Relaxed structures from a DFT study of tBuCOOH adsorbed on TiN(111), with a full layer of O in the places of the next N, and H on one O in three

They can include metastable forms and reference structures, such as a clean host or a free molecule. Learned potentials proposed many of the starting structures, and made any amorphous part.

A slab (C5H14N36O26Ti48), relaxed in r2SCAN+rVV10 with the first 48 atoms held:
129
Lattice="10.3475 0 0 -5.1737 8.9612 0 0 0 31" pbc="T T F"
O 1.725 0 5
O 6.898 0 5
O -0.862 1.494 5
O 4.311 1.494 5
O 1.725 2.987 5
O 6.898 2.987 5
O -0.862 4.481 5
O 4.311 4.481 5
O -3.449 5.974 5
O 1.725 5.974 5
O -0.862 7.468 5
O 4.311 7.468 5
Ti 3.449 0 5.95
Ti 8.623 0 5.95
Ti 0.862 1.494 5.95
Ti 6.036 1.494 5.95
Ti -1.725 2.987 5.95
Ti 3.449 2.987 5.95
Ti 0.862 4.481 5.95
Ti 6.036 4.481 5.95
Ti -1.725 5.974 5.95
Ti 3.449 5.974 5.95
Ti -4.311 7.468 5.95
Ti 0.862 7.468 5.95
N 0 0 7.17
N 5.174 0 7.17
N 2.587 1.494 7.17
N 7.761 1.494 7.17
N 0 2.987 7.17
N 5.174 2.987 7.17
N -2.587 4.481 7.17
N 2.587 4.481 7.17
N 0 5.974 7.17
N 5.174 5.974 7.17
N -2.587 7.468 7.17
N 2.587 7.468 7.17
Ti 1.725 0 8.389
Ti 6.898 0 8.389
Ti -0.862 1.494 8.389
Ti 4.311 1.494 8.389
Ti 1.725 2.987 8.389
Ti 6.898 2.987 8.389
Ti -0.862 4.481 8.389
Ti 4.311 4.481 8.389
Ti -3.449 5.974 8.389
Ti 1.725 5.974 8.389
Ti -0.862 7.468 8.389
Ti 4.311 7.468 8.389
N 0.86 1.497 9.615
N 6.035 1.498 9.616
N -1.721 2.989 9.617
N 3.455 2.988 9.615
N 0.859 4.477 9.615
N 6.035 4.478 9.615
N -1.726 5.978 9.616
N 3.446 5.978 9.616
N -4.307 7.468 9.614
N 0.866 7.468 9.617
N -1.725 8.957 9.612
N 3.446 8.957 9.613
Ti 5.173 0.001 10.84
Ti 2.586 1.494 10.833
Ti 7.762 1.492 10.841
Ti -2.586 4.48 10.844
Ti 2.585 4.479 10.839
Ti -0.001 5.972 10.842
Ti 5.172 5.978 10.839
Ti 5.17 8.96 10.833
Ti 0.002 2.986 10.856
Ti 5.177 2.991 10.854
Ti -2.586 7.469 10.858
Ti 2.588 7.47 10.857
N -0.861 1.502 12.065
N 4.317 1.502 12.067
N 1.714 2.993 12.063
N 6.888 2.986 12.073
N -0.858 4.473 12.079
N 4.319 4.469 12.068
N -3.441 5.98 12.068
N 1.728 5.981 12.071
N -0.876 7.465 12.071
N 4.298 7.467 12.068
N -3.443 8.95 12.059
N 1.729 8.95 12.069
Ti 8.66 0.065 13.248
Ti 0.905 1.44 13.216
Ti 3.37 2.979 13.247
Ti 3.488 5.904 13.249
Ti 5.97 7.458 13.242
Ti 3.487 0.059 13.257
Ti 6.081 1.425 13.254
Ti 8.547 2.989 13.262
Ti 0.899 4.548 13.266
Ti 6.075 4.554 13.259
Ti -1.691 5.918 13.279
Ti 0.781 7.47 13.252
O 5.17 0.001 14.268
O 2.584 1.487 14.271
O 7.764 1.487 14.274
O 2.588 4.474 14.27
O 7.755 4.474 14.272
O 0.003 5.972 14.272
O 5.168 5.971 14.267
O 5.173 8.955 14.299
O 0.008 2.973 14.384
O 5.173 2.988 14.386
O -2.6 7.476 14.361
O 2.584 7.463 14.384
H 0.073 2.862 15.343
H 5.182 3.004 15.349
H 2.569 7.454 15.347
H -2.71 7.666 15.328
H 0.294 0.462 15.843
H 2.443 3.281 16.427
H 4.324 1.407 16.531
O 0.636 1.073 16.563
O -2.956 8.462 16.753
C 1.814 0.629 16.984
C 2.247 3.064 17.479
C 4.088 1.356 17.596
H 1.199 3.283 17.688
C 2.597 1.618 17.83
H 4.372 0.36 17.936
H 4.68 2.096 18.14
H 2.856 3.739 18.084
C 2.237 1.327 19.297
H 1.177 1.506 19.484
H 2.47 0.294 19.558
H 2.815 1.987 19.947

A slab (C5H14N36O26Ti48), relaxed in r2SCAN+rVV10 with the first 48 atoms held:
129
Lattice="10.3475 0 0 -5.1737 8.9612 0 0 0 31" pbc="T T F"
O 1.725 0 5
O 6.898 0 5
O -0.862 1.494 5
O 4.311 1.494 5
O 1.725 2.987 5
O 6.898 2.987 5
O -0.862 4.481 5
O 4.311 4.481 5
O -3.449 5.974 5
O 1.725 5.974 5
O -0.862 7.468 5
O 4.311 7.468 5
Ti 3.449 0 5.95
Ti 8.623 0 5.95
Ti 0.862 1.494 5.95
Ti 6.036 1.494 5.95
Ti -1.725 2.987 5.95
Ti 3.449 2.987 5.95
Ti 0.862 4.481 5.95
Ti 6.036 4.481 5.95
Ti -1.725 5.974 5.95
Ti 3.449 5.974 5.95
Ti -4.311 7.468 5.95
Ti 0.862 7.468 5.95
N 0 0 7.17
N 5.174 0 7.17
N 2.587 1.494 7.17
N 7.761 1.494 7.17
N 0 2.987 7.17
N 5.174 2.987 7.17
N -2.587 4.481 7.17
N 2.587 4.481 7.17
N 0 5.974 7.17
N 5.174 5.974 7.17
N -2.587 7.468 7.17
N 2.587 7.468 7.17
Ti 1.725 0 8.389
Ti 6.898 0 8.389
Ti -0.862 1.494 8.389
Ti 4.311 1.494 8.389
Ti 1.725 2.987 8.389
Ti 6.898 2.987 8.389
Ti -0.862 4.481 8.389
Ti 4.311 4.481 8.389
Ti -3.449 5.974 8.389
Ti 1.725 5.974 8.389
Ti -0.862 7.468 8.389
Ti 4.311 7.468 8.389
N 0.861 1.498 9.614
N 6.035 1.498 9.617
N -1.721 2.988 9.616
N 3.454 2.989 9.615
N 0.86 4.479 9.614
N 6.035 4.476 9.615
N -1.725 5.977 9.617
N 3.447 5.978 9.617
N -4.307 7.466 9.613
N 0.865 7.468 9.617
N -1.727 8.957 9.612
N 3.446 8.958 9.613
Ti 5.17 0.002 10.84
Ti 2.589 1.494 10.832
Ti 7.76 1.492 10.839
Ti 2.587 4.479 10.841
Ti 7.76 4.479 10.843
Ti -0.001 5.974 10.845
Ti 5.174 5.974 10.839
Ti 5.174 8.958 10.831
Ti 0.002 2.989 10.857
Ti 5.171 2.99 10.858
Ti -2.585 7.469 10.856
Ti 2.587 7.471 10.854
N -0.867 1.503 12.059
N 4.317 1.505 12.067
N 1.716 2.994 12.064
N 6.889 2.987 12.075
N -0.856 4.471 12.078
N 4.319 4.471 12.071
N -3.443 5.983 12.07
N 1.727 5.979 12.074
N -0.875 7.464 12.068
N 4.297 7.468 12.067
N -3.443 8.949 12.058
N 1.73 8.95 12.07
Ti 3.493 0.058 13.236
Ti 0.884 1.442 13.208
Ti 3.372 2.989 13.247
Ti 5.958 7.47 13.246
Ti 8.669 0.071 13.257
Ti 6.079 1.426 13.252
Ti 8.556 2.992 13.274
Ti 0.894 4.542 13.282
Ti 6.074 4.553 13.258
Ti -1.688 5.91 13.264
Ti 3.485 5.903 13.252
Ti 0.781 7.472 13.253
O 0.005 0.002 14.26
O 5.168 0.002 14.269
O 2.577 1.489 14.3
O 7.761 1.485 14.272
O 2.587 4.475 14.273
O 7.753 4.478 14.272
O 0.001 5.976 14.271
O 5.171 5.978 14.273
O 0.007 2.971 14.362
O 5.172 2.985 14.386
O -2.595 7.478 14.384
O 2.582 7.466 14.381
H 0.105 2.743 15.325
H 5.177 2.986 15.349
H 2.58 7.468 15.345
H -2.639 7.568 15.345
H 2.194 0.989 15.775
H 4.53 7.593 16.474
O 1.912 0.415 16.557
O 0.274 1.933 16.756
H 8.638 0.002 16.872
C 0.776 0.863 17.067
C 4.135 8.207 17.288
H -3.743 7.173 17.79
H 3.575 7.567 17.973
C -5.063 8.884 18.06
C -4.104 7.82 18.589
H 9.204 1.517 18.833
H -3.24 8.27 19.081
C 9.883 0.753 19.21
H 5.722 7.196 19.318
H 0.331 1.249 19.77
H 9.339 0.1 19.894

A slab (C5H14N36O26Ti48), relaxed in r2SCAN+rVV10 with the first 48 atoms held:
129
Lattice="10.3475 0 0 -5.1737 8.9612 0 0 0 31" pbc="T T F"
O 1.725 0 5
O 6.898 0 5
O -0.862 1.494 5
O 4.311 1.494 5
O 1.725 2.987 5
O 6.898 2.987 5
O -0.862 4.481 5
O 4.311 4.481 5
O -3.449 5.974 5
O 1.725 5.974 5
O -0.862 7.468 5
O 4.311 7.468 5
Ti 3.449 0 5.95
Ti 8.623 0 5.95
Ti 0.862 1.494 5.95
Ti 6.036 1.494 5.95
Ti -1.725 2.987 5.95
Ti 3.449 2.987 5.95
Ti 0.862 4.481 5.95
Ti 6.036 4.481 5.95
Ti -1.725 5.974 5.95
Ti 3.449 5.974 5.95
Ti -4.311 7.468 5.95
Ti 0.862 7.468 5.95
N 0 0 7.17
N 5.174 0 7.17
N 2.587 1.494 7.17
N 7.761 1.494 7.17
N 0 2.987 7.17
N 5.174 2.987 7.17
N -2.587 4.481 7.17
N 2.587 4.481 7.17
N 0 5.974 7.17
N 5.174 5.974 7.17
N -2.587 7.468 7.17
N 2.587 7.468 7.17
Ti 1.725 0 8.389
Ti 6.898 0 8.389
Ti -0.862 1.494 8.389
Ti 4.311 1.494 8.389
Ti 1.725 2.987 8.389
Ti 6.898 2.987 8.389
Ti -0.862 4.481 8.389
Ti 4.311 4.481 8.389
Ti -3.449 5.974 8.389
Ti 1.725 5.974 8.389
Ti -0.862 7.468 8.389
Ti 4.311 7.468 8.389
N 0.862 1.496 9.617
N 6.034 1.497 9.616
N -1.72 2.987 9.614
N 3.454 2.986 9.617
N 0.861 4.476 9.612
N 6.034 4.477 9.613
N -1.727 5.978 9.615
N 3.448 5.979 9.617
N -4.308 7.47 9.617
N 0.867 7.469 9.615
N -1.727 8.958 9.614
N 3.448 8.958 9.615
Ti 5.173 0 10.84
Ti 10.347 0 10.844
Ti 2.587 1.491 10.842
Ti 7.761 1.496 10.841
Ti 2.587 4.48 10.838
Ti 7.76 4.478 10.833
Ti 0.001 5.972 10.833
Ti 5.174 5.972 10.839
Ti 0.001 2.988 10.856
Ti 5.177 2.991 10.858
Ti -2.587 7.468 10.857
Ti 2.587 7.471 10.854
N -0.854 1.5 12.068
N 4.314 1.498 12.073
N 1.711 2.985 12.07
N 6.883 2.987 12.069
N -0.856 4.469 12.06
N 4.317 4.469 12.069
N -3.451 5.982 12.064
N 1.73 5.985 12.066
N -0.871 7.474 12.062
N 4.302 7.468 12.074
N 1.732 8.95 12.071
N -3.443 8.951 12.078
Ti 3.369 2.988 13.249
Ti 8.552 2.978 13.231
Ti 0.899 4.548 13.248
Ti -1.688 5.927 13.216
Ti 3.494 5.907 13.25
Ti 3.481 0.061 13.28
Ti 8.66 0.074 13.26
Ti 0.899 1.429 13.267
Ti 6.074 1.422 13.252
Ti 6.074 4.549 13.253
Ti 0.78 7.463 13.253
Ti 5.967 7.47 13.273
O 2.588 1.495 14.271
O 7.757 1.495 14.27
O -2.587 4.48 14.3
O 2.583 4.48 14.264
O -0.004 5.969 14.268
O 5.172 5.968 14.272
O 0.001 8.954 14.273
O 5.166 8.957 14.272
O -0.008 2.999 14.383
O 5.17 2.984 14.385
O -2.585 7.453 14.361
O 2.586 7.463 14.388
H 5.154 2.973 15.348
H -0.067 3.105 15.343
H -2.458 7.255 15.324
H 2.604 7.467 15.351
H -1.991 4.503 15.825
H 1.546 5.157 16.381
O -1.302 4.481 16.556
O -1.841 6.647 16.741
H 0.779 7.651 16.834
C -1.091 5.718 16.992
C 1.268 4.954 17.416
H 0.998 3.9 17.496
C 0.13 5.864 17.884
C 0.574 7.326 17.857
H 2.145 5.121 18.046
H -0.202 7.982 18.249
H 1.476 7.447 18.461
H -0.635 4.427 19.336
C -0.307 5.467 19.304
H -1.121 6.104 19.655
H 0.538 5.581 19.986

A slab (C5H14N36O26Ti48), relaxed in r2SCAN+rVV10 with the first 48 atoms held:
129
Lattice="10.3475 0 0 -5.1737 8.9612 0 0 0 31" pbc="T T F"
O 1.725 0 5
O 6.898 0 5
O -0.862 1.494 5
O 4.311 1.494 5
O 1.725 2.987 5
O 6.898 2.987 5
O -0.862 4.481 5
O 4.311 4.481 5
O -3.449 5.974 5
O 1.725 5.974 5
O -0.862 7.468 5
O 4.311 7.468 5
Ti 3.449 0 5.95
Ti 8.623 0 5.95
Ti 0.862 1.494 5.95
Ti 6.036 1.494 5.95
Ti -1.725 2.987 5.95
Ti 3.449 2.987 5.95
Ti 0.862 4.481 5.95
Ti 6.036 4.481 5.95
Ti -1.725 5.974 5.95
Ti 3.449 5.974 5.95
Ti -4.311 7.468 5.95
Ti 0.862 7.468 5.95
N 0 0 7.17
N 5.174 0 7.17
N 2.587 1.494 7.17
N 7.761 1.494 7.17
N 0 2.987 7.17
N 5.174 2.987 7.17
N -2.587 4.481 7.17
N 2.587 4.481 7.17
N 0 5.974 7.17
N 5.174 5.974 7.17
N -2.587 7.468 7.17
N 2.587 7.468 7.17
Ti 1.725 0 8.389
Ti 6.898 0 8.389
Ti -0.862 1.494 8.389
Ti 4.311 1.494 8.389
Ti 1.725 2.987 8.389
Ti 6.898 2.987 8.389
Ti -0.862 4.481 8.389
Ti 4.311 4.481 8.389
Ti -3.449 5.974 8.389
Ti 1.725 5.974 8.389
Ti -0.862 7.468 8.389
Ti 4.311 7.468 8.389
N 0.862 1.496 9.617
N 6.033 1.497 9.617
N -1.72 2.987 9.614
N 3.453 2.986 9.617
N 0.861 4.476 9.612
N 6.033 4.477 9.613
N -1.727 5.978 9.615
N 3.448 5.979 9.617
N -4.308 7.469 9.617
N 0.867 7.469 9.616
N -1.727 8.958 9.614
N 3.448 8.958 9.615
Ti -0.001 0 10.844
Ti 5.173 -0.001 10.84
Ti 2.587 1.491 10.842
Ti 7.761 1.496 10.84
Ti 2.586 4.48 10.839
Ti 7.759 4.478 10.833
Ti 0 5.972 10.834
Ti 5.174 5.971 10.839
Ti 0.001 2.988 10.856
Ti 5.176 2.991 10.858
Ti -2.586 7.468 10.857
Ti 2.587 7.471 10.854
N -0.854 1.499 12.068
N 4.314 1.498 12.074
N 1.71 2.985 12.071
N 6.883 2.987 12.068
N -0.856 4.469 12.06
N 4.316 4.468 12.069
N -3.451 5.982 12.064
N 1.73 5.984 12.066
N -0.871 7.474 12.063
N 4.303 7.468 12.074
N 1.732 8.95 12.071
N -3.443 8.951 12.078
Ti 3.369 2.988 13.249
Ti 8.552 2.978 13.23
Ti -1.688 5.927 13.216
Ti 3.494 5.906 13.249
Ti 3.481 0.061 13.28
Ti 8.66 0.074 13.26
Ti 0.899 1.429 13.267
Ti 6.074 1.422 13.252
Ti 0.899 4.549 13.251
Ti 6.072 4.549 13.252
Ti 0.78 7.462 13.253
Ti 5.967 7.47 13.273
O 2.588 1.494 14.272
O 7.757 1.495 14.27
O 2.582 4.481 14.268
O 7.758 4.48 14.298
O -0.005 5.967 14.271
O 5.172 5.968 14.272
O 0.001 8.954 14.273
O 5.166 8.957 14.272
O -0.009 2.998 14.384
O 5.17 2.984 14.385
O -2.585 7.452 14.363
O 2.589 7.464 14.386
H 5.154 2.973 15.348
H -0.071 3.098 15.344
H -2.458 7.253 15.325
H 2.614 7.463 15.349
H -2.014 4.496 15.824
H 1.513 4.91 16.507
O -1.331 4.465 16.561
O -1.841 6.638 16.748
H 0.887 7.468 16.712
C -1.106 5.697 17
C 1.186 4.802 17.544
H 0.832 3.781 17.693
C 0.657 7.249 17.758
C 0.109 5.828 17.901
H -0.073 7.989 18.083
H 2.055 4.951 18.19
H 1.563 7.357 18.357
C -0.384 5.597 19.34
H -0.783 4.588 19.461
H -1.16 6.316 19.606
H 0.452 5.72 20.032

A slab (C5H14N36O26Ti48), relaxed in r2SCAN+rVV10 with the first 48 atoms held:
129
Lattice="10.3475 0 0 -5.1737 8.9612 0 0 0 31" pbc="T T F"
O 1.725 0 5
O 6.898 0 5
O -0.862 1.494 5
O 4.311 1.494 5
O 1.725 2.987 5
O 6.898 2.987 5
O -0.862 4.481 5
O 4.311 4.481 5
O -3.449 5.974 5
O 1.725 5.974 5
O -0.862 7.468 5
O 4.311 7.468 5
Ti 3.449 0 5.95
Ti 8.623 0 5.95
Ti 0.862 1.494 5.95
Ti 6.036 1.494 5.95
Ti -1.725 2.987 5.95
Ti 3.449 2.987 5.95
Ti 0.862 4.481 5.95
Ti 6.036 4.481 5.95
Ti -1.725 5.974 5.95
Ti 3.449 5.974 5.95
Ti -4.311 7.468 5.95
Ti 0.862 7.468 5.95
N 0 0 7.17
N 5.174 0 7.17
N 2.587 1.494 7.17
N 7.761 1.494 7.17
N 0 2.987 7.17
N 5.174 2.987 7.17
N -2.587 4.481 7.17
N 2.587 4.481 7.17
N 0 5.974 7.17
N 5.174 5.974 7.17
N -2.587 7.468 7.17
N 2.587 7.468 7.17
Ti 1.725 0 8.389
Ti 6.898 0 8.389
Ti -0.862 1.494 8.389
Ti 4.311 1.494 8.389
Ti 1.725 2.987 8.389
Ti 6.898 2.987 8.389
Ti -0.862 4.481 8.389
Ti 4.311 4.481 8.389
Ti -3.449 5.974 8.389
Ti 1.725 5.974 8.389
Ti -0.862 7.468 8.389
Ti 4.311 7.468 8.389
N 0.863 1.497 9.617
N 6.034 1.498 9.615
N -1.72 2.987 9.614
N 3.452 2.988 9.617
N 0.861 4.476 9.615
N 6.032 4.478 9.612
N -1.726 5.98 9.615
N 3.447 5.977 9.617
N -4.307 7.469 9.616
N 0.866 7.467 9.616
N -1.726 8.959 9.615
N 3.447 8.956 9.613
Ti 5.178 0.001 10.841
Ti 10.345 0.001 10.841
Ti 2.587 1.493 10.845
Ti 7.762 1.488 10.832
Ti -2.586 4.48 10.831
Ti 2.586 4.479 10.843
Ti -0.001 5.972 10.84
Ti 5.174 5.973 10.839
Ti -0.002 2.988 10.855
Ti 5.174 2.989 10.857
Ti -2.585 7.472 10.854
Ti 2.588 7.47 10.859
N -0.855 1.498 12.064
N 4.311 1.504 12.07
N 1.717 2.987 12.08
N 6.885 2.987 12.057
N -0.851 4.475 12.061
N 4.316 4.468 12.072
N -3.446 5.983 12.066
N 1.728 5.981 12.072
N -0.876 7.468 12.069
N 4.299 7.466 12.069
N 1.73 8.95 12.07
N -3.444 8.951 12.073
Ti 8.659 0.066 13.248
Ti 6.058 1.433 13.242
Ti 8.556 2.999 13.21
Ti -1.692 5.901 13.245
Ti 3.492 0.07 13.262
Ti 0.903 1.428 13.26
Ti 3.386 2.988 13.282
Ti 0.903 4.547 13.268
Ti 6.068 4.544 13.258
Ti 3.491 5.905 13.252
Ti 0.781 7.465 13.252
Ti 5.954 7.473 13.253
O 10.34 0 14.273
O 2.583 1.486 14.273
O 7.755 1.498 14.3
O 2.583 4.482 14.273
O 7.756 4.469 14.261
O -0.01 5.969 14.274
O 5.177 5.971 14.269
O 0.001 8.956 14.268
O -0.017 2.983 14.383
O 5.194 2.981 14.366
O -2.589 7.464 14.381
O 2.585 7.464 14.385
H -0.132 2.969 15.343
H 5.43 2.997 15.331
H -2.587 7.45 15.345
H 2.586 7.449 15.348
H 7.978 2.04 15.788
H -1.679 5.653 16.511
O 8.334 2.565 16.574
O 6.205 3.237 16.77
H -3.404 5.918 16.866
C 7.382 3.329 17.083
C -2.427 5.7 17.307
H -0.338 4.032 17.851
H -2.157 6.502 17.998
C -2.479 4.368 18.082
C -1.094 4.041 18.636
H 5.856 4.704 18.824
H -1.083 3.068 19.13
C 6.846 4.473 19.215
H -0.811 4.799 19.368
H 6.783 3.537 19.774
H 7.147 5.264 19.905

A slab (C5H14N36O26Ti48), relaxed in rev-vdW-DF2 with the first 48 atoms held:
129
Lattice="10.362 0 0 -5.181 8.9737 0 0 0 31.0434" pbc="T T F"
O 1.727 0 5.007
O 6.908 0 5.007
O -0.863 1.496 5.007
O 4.317 1.496 5.007
O 1.727 2.991 5.007
O 6.908 2.991 5.007
O -0.863 4.487 5.007
O 4.317 4.487 5.007
O -3.454 5.982 5.007
O 1.727 5.982 5.007
O -0.863 7.479 5.007
O 4.317 7.479 5.007
Ti 3.454 0 5.958
Ti 8.635 0 5.958
Ti 0.863 1.496 5.958
Ti 6.045 1.496 5.958
Ti -1.727 2.991 5.958
Ti 3.454 2.991 5.958
Ti 0.863 4.487 5.958
Ti 6.045 4.487 5.958
Ti -1.727 5.982 5.958
Ti 3.454 5.982 5.958
Ti -4.317 7.479 5.958
Ti 0.863 7.479 5.958
N 0 0 7.18
N 5.181 0 7.18
N 2.591 1.496 7.18
N 7.772 1.496 7.18
N 0 2.991 7.18
N 5.181 2.991 7.18
N -2.591 4.487 7.18
N 2.591 4.487 7.18
N 0 5.982 7.18
N 5.181 5.982 7.18
N -2.591 7.479 7.18
N 2.591 7.479 7.18
Ti 1.727 0 8.401
Ti 6.908 0 8.401
Ti -0.863 1.496 8.401
Ti 4.317 1.496 8.401
Ti 1.727 2.991 8.401
Ti 6.908 2.991 8.401
Ti -0.863 4.487 8.401
Ti 4.317 4.487 8.401
Ti -3.454 5.982 8.401
Ti 1.727 5.982 8.401
Ti -0.863 7.479 8.401
Ti 4.317 7.479 8.401
N 0.862 1.499 9.628
N 6.044 1.5 9.63
N -1.723 2.993 9.63
N 3.459 2.993 9.629
N 0.861 4.484 9.628
N 6.043 4.485 9.628
N -1.728 5.986 9.63
N 3.451 5.986 9.629
N -4.313 7.479 9.628
N 0.867 7.478 9.63
N -1.728 8.97 9.625
N 3.451 8.97 9.627
Ti 2.591 1.496 10.848
Ti 5.178 8.973 10.848
Ti 5.181 0.001 10.854
Ti 7.773 1.494 10.855
Ti 0.002 2.99 10.871
Ti 5.184 2.995 10.869
Ti -2.589 4.486 10.858
Ti 2.589 4.486 10.854
Ti -0.001 5.981 10.857
Ti 5.179 5.986 10.854
Ti -2.59 7.479 10.872
Ti 2.592 7.48 10.873
N -0.863 1.504 12.079
N 4.324 1.504 12.081
N 1.717 2.997 12.077
N 6.897 2.991 12.088
N -0.859 4.48 12.094
N 4.325 4.475 12.084
N -3.445 5.988 12.082
N 1.731 5.989 12.086
N -0.877 7.475 12.086
N 4.304 7.477 12.083
N -3.448 8.962 12.073
N 1.732 8.963 12.084
Ti 0.906 1.442 13.232
Ti 3.49 0.058 13.273
Ti 8.672 0.064 13.265
Ti 6.089 1.427 13.27
Ti 3.375 2.983 13.265
Ti 8.559 2.993 13.278
Ti 0.9 4.554 13.284
Ti 6.083 4.559 13.276
Ti -1.695 5.928 13.297
Ti 3.493 5.912 13.268
Ti 0.783 7.48 13.27
Ti 5.981 7.468 13.258
O 5.177 0.001 14.294
O 2.587 1.489 14.294
O 7.775 1.489 14.3
O 2.591 4.479 14.298
O 7.766 4.481 14.298
O 0.003 5.98 14.299
O 5.176 5.98 14.293
O 5.183 8.967 14.326
O 0.007 2.976 14.409
O 5.18 2.991 14.41
O -2.606 7.488 14.387
O 2.588 7.474 14.41
H 0.063 2.867 15.378
H 5.193 3.003 15.384
H 2.572 7.466 15.383
H -2.713 7.679 15.368
H 0.314 0.423 15.863
O 0.64 1.021 16.621
H 2.463 3.26 16.573
H 4.371 1.421 16.761
O -2.914 8.444 16.805
C 1.821 0.587 17.064
C 2.217 3.025 17.62
C 4.066 1.324 17.814
H 1.152 3.24 17.782
C 2.558 1.57 17.97
H 4.34 0.31 18.134
H 2.798 3.7 18.267
H 4.625 2.051 18.422
C 2.12 1.257 19.416
H 1.041 1.424 19.548
H 2.351 0.216 19.681
H 2.658 1.919 20.111

A slab (C5H14N36O26Ti48), relaxed in vdW-DF2 with the first 48 atoms held:
129
Lattice="10.6041 0 0 -5.3021 9.1834 0 0 0 31.7688" pbc="T T F"
O 1.768 0 5.124
O 7.069 0 5.124
O -0.883 1.531 5.124
O 4.418 1.531 5.124
O 1.768 3.061 5.124
O 7.069 3.061 5.124
O -0.883 4.592 5.124
O 4.418 4.592 5.124
O -3.535 6.122 5.124
O 1.768 6.122 5.124
O -0.883 7.653 5.124
O 4.418 7.653 5.124
Ti 3.534 0 6.098
Ti 8.837 0 6.098
Ti 0.883 1.531 6.098
Ti 6.186 1.531 6.098
Ti -1.768 3.061 6.098
Ti 3.534 3.061 6.098
Ti 0.883 4.592 6.098
Ti 6.186 4.592 6.098
Ti -1.768 6.122 6.098
Ti 3.534 6.122 6.098
Ti -4.418 7.653 6.098
Ti 0.883 7.653 6.098
N 0 0 7.348
N 5.302 0 7.348
N 2.651 1.531 7.348
N 7.953 1.531 7.348
N 0 3.061 7.348
N 5.302 3.061 7.348
N -2.651 4.592 7.348
N 2.651 4.592 7.348
N 0 6.122 7.348
N 5.302 6.122 7.348
N -2.651 7.653 7.348
N 2.651 7.653 7.348
Ti 1.768 0 8.597
Ti 7.069 0 8.597
Ti -0.883 1.531 8.597
Ti 4.418 1.531 8.597
Ti 1.768 3.061 8.597
Ti 7.069 3.061 8.597
Ti -0.883 4.592 8.597
Ti 4.418 4.592 8.597
Ti -3.535 6.122 8.597
Ti 1.768 6.122 8.597
Ti -0.883 7.653 8.597
Ti 4.418 7.653 8.597
N -1.768 9.178 9.849
N 3.531 9.179 9.85
N 0.881 1.535 9.851
N 6.185 1.536 9.853
N -1.763 3.063 9.853
N 3.541 3.062 9.852
N 0.88 4.588 9.852
N 6.184 4.589 9.852
N -1.769 6.127 9.853
N 3.532 6.127 9.853
N -4.413 7.653 9.851
N 0.888 7.653 9.853
Ti 5.302 0.001 11.098
Ti 2.651 1.53 11.092
Ti 7.955 1.53 11.1
Ti 0.002 3.061 11.13
Ti 5.305 3.066 11.128
Ti -2.65 4.591 11.103
Ti 2.65 4.59 11.099
Ti -0.001 6.121 11.102
Ti 5.3 6.125 11.099
Ti -2.65 7.655 11.133
Ti 2.652 7.656 11.131
Ti 5.299 9.181 11.092
N -0.883 1.537 12.361
N 4.424 1.538 12.363
N 1.758 3.066 12.36
N 7.06 3.061 12.369
N -0.879 4.585 12.374
N 4.425 4.582 12.365
N -3.528 6.128 12.365
N 1.771 6.128 12.367
N -0.895 7.651 12.367
N 4.407 7.653 12.365
N -3.53 9.174 12.356
N 1.772 9.174 12.366
Ti 0.931 1.464 13.546
Ti 3.58 0.072 13.586
Ti 8.884 0.077 13.579
Ti 6.238 1.452 13.582
Ti 3.443 3.055 13.575
Ti 8.748 3.065 13.59
Ti 0.926 4.672 13.596
Ti 6.231 4.676 13.589
Ti 3.58 6.041 13.58
Ti -1.726 6.054 13.605
Ti 6.105 7.647 13.574
Ti 0.791 7.656 13.581
O 5.299 0.002 14.604
O 2.65 1.526 14.602
O 7.957 1.525 14.609
O 2.651 4.584 14.607
O 7.948 4.587 14.608
O 0.003 6.121 14.609
O 5.297 6.121 14.604
O 5.3 9.18 14.63
O 0.005 3.049 14.721
O 5.302 3.062 14.723
O 2.648 7.649 14.724
O -2.661 7.66 14.705
H 0.047 2.963 15.69
H 5.314 3.069 15.694
H 2.634 7.641 15.694
H -2.737 7.797 15.678
H 0.31 0.471 16.372
H 2.512 3.353 16.923
O 0.668 1.107 17.049
H 4.435 1.519 17.053
O -3.021 8.706 17.234
C 1.88 0.657 17.476
C 2.305 3.133 17.972
C 4.177 1.421 18.11
H 1.253 3.349 18.168
C 2.662 1.668 18.331
H 4.465 0.416 18.421
H 2.906 3.81 18.585
H 4.754 2.146 18.689
C 2.292 1.383 19.818
H 1.227 1.549 19.996
H 2.536 0.354 20.089
H 2.857 2.056 20.467
